Relaxed structures: Fm-3m Pt(111) on Fdd2 Sr3P4(010)

12 cells of Pt(111) on 2 of Sr3P4(010), with [10-1] along [001]; the film is strained by +4.9% and −1.3% in the plane and −2.2% along its normal. The learned potential PET-MAD placed the film on the substrate, for up to three pairs of terminations. DFT then relaxed up to 6 Å on each side of the interface, with the rest of the substrate held and the rest of the film rigid, and the same atoms of each slab alone.

The interface (P48Pt72Sr36), relaxed in r2SCAN+rVV10:
156
Lattice="5.837 0 0 0 14.2711 0 0 0 51.2" pbc="T T F"
Sr 5.723 0.204 6.8
P 2.808 1.28 6.778
Sr 2.804 7.339 6.8
P 5.727 8.416 6.778
P 1.488 4.746 7.991
P 4.407 11.881 7.991
P 1.476 2.476 8.09
P 4.395 9.612 8.09
Sr 4.351 3.476 8.278
Sr 1.432 10.611 8.278
P 2.854 5.839 9.429
P 5.773 12.974 9.429
Sr 5.805 7.068 9.539
Sr 2.886 14.204 9.539
Sr 1.475 3.547 11.023
Sr 4.394 10.682 11.023
P 4.332 2.248 11.126
P 1.413 9.384 11.126
P 2.909 1.151 12.44
P 5.828 8.287 12.44
Sr 5.815 0 12.459
P 5.828 5.984 12.479
Sr 2.897 7.136 12.459
P 2.909 13.12 12.479
P 1.404 4.876 13.795
P 4.322 12.012 13.795
Sr 4.386 3.6 13.877
Sr 1.467 10.736 13.877
Sr 2.927 0.033 15.38
Sr 0.008 7.168 15.38
P 5.782 1.308 15.462
P 2.863 8.444 15.462
P 4.368 2.417 16.779
Sr 1.438 3.568 16.798
P 4.368 4.719 16.818
P 1.45 9.552 16.779
Sr 4.356 10.703 16.798
P 1.45 11.854 16.818
P 5.782 5.827 18.134
P 2.863 12.963 18.134
Sr 2.927 7.103 18.216
Sr 0.008 14.238 18.216
Sr 4.386 3.535 19.719
Sr 1.467 10.671 19.719
P 1.404 2.259 19.801
P 4.322 9.395 19.801
Sr 2.897 0 21.137
P 5.828 1.151 21.118
Sr 5.815 7.136 21.137
P 2.909 8.287 21.118
P 2.909 5.984 21.157
P 5.828 13.12 21.157
P 4.322 4.876 22.473
P 1.404 12.012 22.473
Sr 1.467 3.6 22.555
Sr 4.386 10.736 22.555
Sr 0.008 0.033 24.058
P 2.863 1.308 24.14
Sr 2.927 7.168 24.058
P 5.782 8.444 24.14
P 1.45 2.417 25.456
Sr 4.356 3.568 25.476
P 1.45 4.719 25.496
P 4.368 9.552 25.456
Sr 1.438 10.703 25.476
P 4.368 11.854 25.496
P 2.892 5.796 26.783
P 5.784 12.992 26.81
Sr 0.004 7.118 26.892
Sr 2.94 0.002 26.983
Sr 4.378 10.812 28.327
Sr 1.412 3.47 28.372
P 1.505 9.509 28.365
P 4.16 2.327 28.835
P 0.258 8.294 29.686
P 1.008 6.145 29.856
P 2.765 13.377 29.914
P 2.754 1.369 30.38
Sr 5.705 0.384 30.564
Sr 4.181 4.609 30.804
Sr 3.177 8.274 30.792
Sr 0.974 11.102 30.897
P 3.941 12.126 31.362
P 1.288 5.735 31.966
Pt 3.013 1.602 32.648
Pt 1.456 3.814 33.078
Pt 2.873 11.184 33.223
Pt 4.378 13.519 33.205
Pt 5.744 1.638 33.319
Pt 2.928 6.525 33.283
Pt 5.609 6.528 33.349
Pt 1.395 13.609 33.289
Pt 1.376 8.87 33.362
Pt 4.346 3.992 33.508
Pt 4.342 8.903 33.451
Pt 5.779 11.187 33.552
Pt 2.893 0.104 35.449
Pt 1.467 2.415 35.411
Pt 5.768 0.038 35.552
Pt 4.301 2.378 35.589
Pt 2.823 4.802 35.573
Pt 5.834 4.771 35.583
Pt 1.382 7.184 35.599
Pt 4.27 7.152 35.618
Pt 2.831 9.616 35.599
Pt 1.455 12.01 35.599
Pt 5.789 9.55 35.703
Pt 4.277 11.982 35.654
Pt 1.411 0.819 37.74
Pt 4.313 0.791 37.774
Pt 5.792 3.147 37.78
Pt 2.84 3.155 37.775
Pt 1.394 5.542 37.793
Pt 4.308 5.527 37.796
Pt 2.836 7.942 37.814
Pt 5.756 7.915 37.824
Pt 1.407 10.341 37.813
Pt 4.296 10.327 37.824
Pt 2.847 12.742 37.806
Pt 5.788 12.716 37.806
Pt 2.851 1.545 39.988
Pt 5.77 1.545 39.988
Pt 1.392 3.924 39.988
Pt 4.311 3.924 39.988
Pt 2.851 6.302 39.988
Pt 5.77 6.302 39.988
Pt 1.392 8.681 39.988
Pt 4.311 8.681 39.988
Pt 2.851 11.059 39.988
Pt 5.77 11.059 39.988
Pt 1.392 13.438 39.988
Pt 4.311 13.438 39.988
Pt 1.394 2.283 42.183
Pt 4.312 2.283 42.183
Pt 2.853 4.662 42.183
Pt 5.772 4.662 42.183
Pt 1.394 7.04 42.183
Pt 4.312 7.04 42.183
Pt 2.853 9.419 42.183
Pt 5.772 9.419 42.183
Pt 1.394 11.797 42.183
Pt 4.312 11.797 42.183
Pt 2.853 14.176 42.183
Pt 5.772 14.176 42.183
Pt 1.397 0.625 44.412
Pt 4.315 0.625 44.412
Pt 2.856 3.003 44.412
Pt 5.774 3.003 44.412
Pt 1.397 5.382 44.412
Pt 4.315 5.382 44.412
Pt 2.856 7.76 44.412
Pt 5.774 7.76 44.412
Pt 1.397 10.139 44.412
Pt 4.315 10.139 44.412
Pt 2.856 12.517 44.412
Pt 5.774 12.517 44.412

The strained slab of Fm-3m Pt(111) alone (Pt72), relaxed in r2SCAN+rVV10:
72
Lattice="5.837 0 0 0 14.2711 0 0 0 25.6" pbc="T T F"
Pt 2.859 1.715 7.296
Pt 5.778 1.715 7.296
Pt 1.399 4.093 7.296
Pt 4.319 4.093 7.296
Pt 2.859 6.472 7.296
Pt 5.777 6.472 7.296
Pt 1.399 8.85 7.296
Pt 4.319 8.85 7.296
Pt 2.859 11.229 7.297
Pt 5.778 11.229 7.296
Pt 1.4 13.607 7.297
Pt 4.318 13.607 7.296
Pt 2.857 0.059 9.53
Pt 5.776 0.059 9.53
Pt 1.398 2.438 9.53
Pt 4.316 2.438 9.53
Pt 2.857 4.816 9.529
Pt 5.776 4.816 9.53
Pt 1.398 7.194 9.53
Pt 4.316 7.195 9.53
Pt 2.857 9.573 9.529
Pt 5.776 9.573 9.53
Pt 1.398 11.952 9.53
Pt 4.317 11.952 9.53
Pt 1.397 0.81 11.715
Pt 4.315 0.81 11.715
Pt 2.856 3.188 11.716
Pt 5.775 3.188 11.716
Pt 1.397 5.567 11.715
Pt 4.315 5.567 11.715
Pt 2.856 7.945 11.715
Pt 5.774 7.945 11.715
Pt 1.397 10.323 11.715
Pt 4.315 10.323 11.715
Pt 2.856 12.702 11.716
Pt 5.775 12.702 11.715
Pt 2.856 1.557 13.899
Pt 5.775 1.557 13.899
Pt 1.397 3.936 13.899
Pt 4.315 3.936 13.899
Pt 2.856 6.314 13.899
Pt 5.775 6.314 13.899
Pt 1.397 8.693 13.899
Pt 4.315 8.693 13.899
Pt 2.856 11.071 13.899
Pt 5.775 11.071 13.899
Pt 1.397 13.45 13.899
Pt 4.315 13.45 13.899
Pt 1.398 2.295 16.094
Pt 4.317 2.295 16.094
Pt 2.858 4.674 16.094
Pt 5.776 4.674 16.094
Pt 1.398 7.052 16.094
Pt 4.317 7.052 16.094
Pt 2.858 9.431 16.094
Pt 5.776 9.431 16.094
Pt 1.398 11.809 16.094
Pt 4.317 11.809 16.094
Pt 2.858 14.188 16.094
Pt 5.776 14.188 16.094
Pt 1.401 0.636 18.323
Pt 4.32 0.636 18.323
Pt 2.861 3.015 18.323
Pt 5.779 3.015 18.323
Pt 1.401 5.393 18.323
Pt 4.32 5.393 18.323
Pt 2.861 7.772 18.323
Pt 5.779 7.772 18.323
Pt 1.401 10.15 18.323
Pt 4.32 10.15 18.323
Pt 2.861 12.529 18.323
Pt 5.779 12.529 18.323
